Relaxed structures from a DFT study of anatase TiO2 with 1 Pb for Ti and 1 O vacancy in 12 formula units; lowest arrangement found, stress-free

They can include metastable forms, forms that only their symmetry keeps from distorting, and reference structures, such as a clean host or a free molecule. Many lattices were held, and may come from another functional. Learned potentials proposed many of the starting structures, and made any amorphous part.

A crystal, started in the anatase structure (PbTi11O23), loosely relaxed in PBEsol with the lattice free:
{"group": "Cm", "cell": {"a": 10.375, "b": 11.357, "c": 7.526, "beta": 109.79}, "sites": [["O", "2a", 0.0501, 0, 0.7978], ["O", "2a", 0.1815, 0, 0.5561], ["O", "2a", 0.2322, 0, 0.1367], ["O", "2a", 0.271, 0.5, 0.8766], ["O", "2a", 0.2955, 0.5, 0.395], ["O", "2a", 0.4555, 0, 0.9774], ["O", "2a", 0.4744, 0, 0.498], ["O", "4b", 0.0427, 0.3252, 0.766], ["O", "4b", 0.0472, 0.3342, 0.2681], ["O", "4b", 0.2058, 0.3312, 0.095], ["O", "4b", 0.208, 0.3283, 0.5927], ["O", "4b", 0.2888, 0.1603, 0.8784], ["O", "4b", 0.3059, 0.1699, 0.3991], ["O", "4b", 0.4433, 0.3231, 0.9736], ["O", "4b", 0.4611, 0.3398, 0.466], ["Pb", "2a", 0.4889, 0.5, 0.1124], ["Ti", "2a", 0.0015, 0, 0.5502], ["Ti", "2a", 0.2495, 0, 0.9034], ["Ti", "2a", 0.2896, 0, 0.3998], ["Ti", "4b", 0.0071, 0.3225, 0.4995], ["Ti", "4b", 0.2481, 0.333, 0.8591], ["Ti", "4b", 0.2498, 0.3348, 0.3584], ["Ti", "4b", 0.4958, 0.1654, 0.9916]]}

A crystal, started in the anatase structure (PbTi11O23), loosely relaxed in PBEsol with the lattice free:
{"group": "Cm", "cell": {"a": 10.475, "b": 11.376, "c": 7.511, "beta": 111.93}, "sites": [["O", "2a", 0.0397, 0.5, 0.1036], ["O", "2a", 0.0627, 0.5, 0.6073], ["O", "2a", 0.0901, 0, 0.3881], ["O", "2a", 0.1518, 0, 0.8883], ["O", "2a", 0.2802, 0, 0.2506], ["O", "2a", 0.3641, 0.5, 0.5339], ["O", "2a", 0.3743, 0.5, 0.0056], ["O", "4b", 0.0372, 0.1664, 0.0896], ["O", "4b", 0.0402, 0.1654, 0.6031], ["O", "4b", 0.1265, 0.334, 0.8897], ["O", "4b", 0.1295, 0.326, 0.3876], ["O", "4b", 0.2903, 0.3384, 0.2213], ["O", "4b", 0.2912, 0.321, 0.7239], ["O", "4b", 0.3776, 0.1637, 0.0241], ["O", "4b", 0.3865, 0.1715, 0.5085], ["Pb", "2a", 0.3368, 0, 0.6072], ["Ti", "2a", 0.0492, 0, 0.617], ["Ti", "2a", 0.0782, 0, 0.1431], ["Ti", "2a", 0.3343, 0, 0.0551], ["Ti", "4b", 0.0826, 0.3344, 0.1118], ["Ti", "4b", 0.088, 0.3343, 0.6126], ["Ti", "4b", 0.3333, 0.325, 0.4933], ["Ti", "4b", 0.3346, 0.3327, 0.9952]]}

A crystal, started in the anatase structure (23 O, 1 Pb and 11 Ti atoms), loosely relaxed in PBEsol with the lattice free:
35
Lattice="7.5218 -0.006 0.02 1.8889 5.5404 4.9903 1.8981 -5.6328 5.1007" pbc="T T T"
O 3.73 -0.119 2.028
Ti 3.762 -1.967 2.447
Ti 3.782 1.718 2.588
Pb 7.533 -1.422 2.732
Ti 7.532 1.999 2.664
O 1.876 1.662 3.017
O 5.681 1.558 3.055
O 5.35 -1.988 3.334
O 2.189 -2.01 3.385
O 3.773 1.693 4.59
O 7.538 1.74 4.643
O 7.573 -2.129 4.909
Ti 1.899 1.832 5.046
Ti 5.651 5.478 4.978
Ti 5.648 1.662 5.056
O 9.415 3.718 5.163
Ti 5.478 -2.083 5.269
Ti 9.351 -2.024 5.302
O 3.736 -2.159 5.389
O 5.645 3.594 5.446
O 5.712 -0.177 5.574
O 9.378 -0.118 5.622
O 5.725 -3.921 5.691
O 9.394 -4.153 5.963
O 5.651 1.72 7.017
O 9.429 1.905 7.018
O 5.746 -2.031 7.321
O 9.323 -1.925 7.35
Ti 5.749 -0.133 7.546
Ti 9.385 0.127 7.53
O 3.788 0 7.928
O 7.555 0.028 8.019
O 5.698 -0.082 9.554
O 9.404 -0.069 9.551
Ti 3.774 -0.154 9.779

A crystal, started in the anatase structure (23 O, 1 Pb and 11 Ti atoms), relaxed in PBEsol with the lattice free:
35
Lattice="7.4495 0.0027 0.0006 1.8646 5.3262 5.5405 1.8602 -5.1152 5.2932" pbc="T T T"
O 3.807 -0.517 2.812
Ti 3.833 1.333 2.81
Ti 7.525 1.782 2.826
Pb 7.507 -1.451 2.892
O 1.902 1.424 3.237
O 5.717 1.404 3.245
Ti 3.819 -2.225 3.335
O 1.959 -2.518 3.792
O 5.649 -2.526 3.776
O 3.818 1.88 4.75
O 7.526 1.993 4.817
Ti 1.97 1.988 5.215
O 3.806 -1.852 5.293
O 7.525 -1.732 5.327
Ti 5.656 2.024 5.304
O 2.029 3.927 5.332
O 5.583 3.898 5.255
Ti 9.348 -1.836 5.61
Ti 5.682 -1.891 5.677
O 5.644 0.07 5.827
O 9.417 0.083 5.788
O 5.686 -3.812 6.162
O 9.374 -3.802 6.241
O 9.413 2.095 7.123
O 5.654 2.111 7.212
O 5.672 -1.769 7.594
O 9.388 -1.647 7.598
Ti 5.664 0.139 7.697
Ti 9.399 0.339 7.72
O 7.534 0.211 8.12
O 3.806 0.184 8.152
O 5.667 0.88 9.628
O 9.396 0.68 9.694
Ti 3.805 0.49 10.113
Ti 7.534 0.479 10.085

A crystal, started in the anatase structure (23 O, 1 Pb and 11 Ti atoms), relaxed in r2SCAN+rVV10 with the lattice free:
35
Lattice="7.4478 0.0025 0.0011 1.8645 5.3338 5.5356 1.8603 -5.1226 5.2886" pbc="T T T"
O 3.807 -0.517 2.799
Ti 3.831 1.333 2.808
Ti 7.524 1.783 2.825
Pb 7.505 -1.446 2.868
O 1.902 1.43 3.234
O 5.716 1.412 3.241
Ti 3.819 -2.223 3.327
O 1.956 -2.514 3.78
O 5.652 -2.521 3.764
O 3.816 1.874 4.753
O 7.526 2.004 4.818
Ti 1.971 1.994 5.217
O 3.806 -1.853 5.286
O 7.524 -1.742 5.327
Ti 5.653 2.029 5.303
O 2.038 3.934 5.339
O 5.571 3.904 5.26
Ti 9.344 -1.837 5.599
Ti 5.685 -1.894 5.668
O 5.648 0.068 5.819
O 9.409 0.084 5.781
O 5.686 -3.814 6.156
O 9.372 -3.803 6.232
O 9.413 2.095 7.127
O 5.653 2.109 7.208
O 5.669 -1.773 7.59
O 9.389 -1.653 7.592
Ti 5.664 0.134 7.689
Ti 9.398 0.333 7.714
O 3.806 0.182 8.144
O 7.533 0.206 8.113
O 5.667 0.878 9.623
O 9.394 0.673 9.691
Ti 3.806 0.488 10.109
Ti 7.532 0.474 10.083

A crystal, started in the anatase structure (23 O, 1 Pb and 11 Ti atoms), relaxed in LDA with the lattice free:
35
Lattice="7.3862 0.0012 0.0004 1.8476 5.2832 5.5142 1.8453 -5.0479 5.2424" pbc="T T T"
O 3.764 -0.514 2.784
Ti 3.793 1.327 2.796
Ti 7.459 1.748 2.817
Pb 7.453 -1.429 2.862
O 1.887 1.411 3.222
O 5.666 1.381 3.238
Ti 3.784 -2.214 3.301
O 5.608 -2.506 3.743
O 1.937 -2.512 3.767
O 3.783 1.881 4.716
O 7.463 1.989 4.786
O 3.774 -1.818 5.247
Ti 1.954 1.996 5.186
O 5.531 3.875 5.229
O 7.464 -1.687 5.27
Ti 5.605 2.016 5.263
O 2.014 3.908 5.312
Ti 5.64 -1.854 5.626
Ti 9.278 -1.8 5.573
O 9.343 0.1 5.748
O 5.59 0.084 5.783
O 5.639 -3.758 6.109
O 9.295 -3.75 6.19
O 9.334 2.094 7.082
O 5.604 2.103 7.164
O 5.629 -1.742 7.534
O 9.301 -1.619 7.538
Ti 5.615 0.153 7.644
Ti 9.319 0.345 7.668
O 3.774 0.189 8.096
O 7.468 0.222 8.06
O 9.316 0.709 9.622
O 5.619 0.911 9.552
Ti 3.771 0.535 10.039
Ti 7.471 0.517 10.013
